Relaxed surfaces of NaCa2IO6 (P21/c)

Miller indices refer to the conventional cell with roughly a = 5.6 Å, b = 5.9 Å, c = 9.8 Å, beta = 124.2°. A slab's termination, or an adsorbate's site, needn't be the most stable one. Unless it was free, the lattice is the bulk crystal's, which may come from another functional.

A (001) slab (8 Ca, 4 I, 4 Na and 24 O atoms), relaxed in r2SCAN+rVV10:
40
Lattice="5.4945 0 0 0 5.776 0 0 0 30.6856" pbc="T T F"
O 0.666 0.366 7.632
Ca 2.804 5.52 7.852
O 4.538 4.341 8.764
O 3.981 1.068 9.149
I 0.049 0.044 9.358
Na 2.904 2.908 9.525
O 1.597 4.719 9.673
O 1.061 1.482 10.033
O 5.001 5.417 11.127
Ca 2.761 0.316 11.363
Ca 0.244 3.208 11.396
O 3.521 2.538 11.639
O 1.98 4.402 12.778
O 1.372 1.855 13.008
Na 0.157 5.757 13.348
I 2.904 2.87 13.377
O 4.427 3.901 13.742
O 3.823 1.326 13.947
O 2.305 3.198 15.125
Ca 0.086 2.526 15.284
Ca 3.063 5.414 15.402
O 0.844 0.31 15.561
O 4.821 4.214 16.738
O 4.216 1.013 16.944
Na 2.992 2.869 17.337
I 0.245 5.758 17.308
O 1.777 4.743 17.678
O 1.169 1.514 17.908
O 5.122 5.426 19.046
Ca 2.905 0.32 19.289
Ca 0.388 3.204 19.323
O 3.642 2.529 19.559
O 2.088 4.37 20.653
O 1.552 1.831 21.013
Na 0.245 0.02 21.16
I 3.1 2.932 21.328
O 4.663 3.956 21.537
O 4.105 1.453 21.922
Ca 0.345 2.632 22.834
O 2.483 3.254 23.053

A (001) slab (12 Ca, 6 I, 6 Na and 36 O atoms), relaxed in r2SCAN+rVV10 with the first 24 atoms held:
60
Lattice="5.4945 0 0 0 5.776 0 0 0 38.5611" pbc="T T F"
O 2.321 3.198 15.129
Ca 0.096 2.54 15.3
Ca 3.054 5.428 15.385
O 0.828 0.31 15.557
O 4.82 4.225 16.759
O 4.198 1.011 16.948
I 0.241 0 17.312
Na 2.988 2.888 17.312
O 1.779 4.765 17.676
O 1.157 1.551 17.864
O 5.148 5.466 19.067
Ca 2.923 0.348 19.238
Ca 0.387 3.236 19.323
O 3.656 2.578 19.494
O 2.153 4.439 20.697
O 1.531 1.877 20.885
Na 0.321 0 21.249
I 3.069 2.888 21.249
O 4.606 3.899 21.614
O 3.984 1.337 21.802
O 2.482 3.198 23.005
Ca 0.256 2.54 23.176
Ca 3.214 5.428 23.261
O 0.989 0.31 23.432
O 0.673 0.378 7.636
Ca 2.81 5.529 7.856
O 4.545 4.352 8.767
O 3.986 1.079 9.151
I 0.055 0.055 9.362
Na 2.908 2.918 9.526
O 1.603 4.731 9.678
O 1.065 1.494 10.037
O 5.007 5.429 11.13
Ca 2.766 0.33 11.366
Ca 0.252 3.221 11.402
O 3.527 2.555 11.638
O 1.992 4.418 12.792
O 1.382 1.868 13.008
Na 0.16 5.771 13.348
I 2.915 2.88 13.379
O 4.439 3.908 13.746
O 3.832 1.334 13.941
O 4.972 4.222 24.62
O 4.365 1.02 24.815
Na 3.15 2.883 25.213
I 0.395 5.768 25.182
O 1.928 4.756 25.553
O 1.318 1.53 25.77
O 5.277 5.443 26.923
Ca 3.058 0.333 27.159
Ca 0.543 3.218 27.195
O 3.797 2.541 27.431
O 2.244 4.382 28.524
O 1.707 1.843 28.883
Na 0.402 0.03 29.035
I 3.255 2.943 29.199
O 4.818 3.967 29.41
O 4.259 1.464 29.794
Ca 0.5 2.641 30.705
O 2.637 3.266 30.925
